Relaxed structures from a DFT study of the gas-phase ligand exchange SiH2I2 + Al(CH3)3 → SiH2ICH3 + Al(CH3)2I

They can include metastable forms and fragments. Learned potentials proposed many of the starting structures.

The products' complex (1 Al, 3 C, 11 H, 2 I and 1 Si atoms, singlet), relaxed in ωB97X-D3(BJ):
18
pbc="F F F"
I -0.818 -1.316 -2.095
Si -1.242 -1.594 1.776
H -1.444 -2.782 0.925
H -1.272 -1.968 3.209
I 1.114 -0.925 1.454
Al 0.929 0.209 -1.119
C 0.271 1.985 -0.661
H -0.691 1.959 -0.124
H 0.113 2.58 -1.578
H 0.993 2.534 -0.032
C 2.754 -0.171 -1.683
H 2.924 0.196 -2.71
H 2.966 -1.253 -1.685
H 3.498 0.322 -1.034
C -2.347 -0.159 1.396
H -2.278 0.111 0.333
H -3.39 -0.44 1.617
H -2.08 0.713 2.012
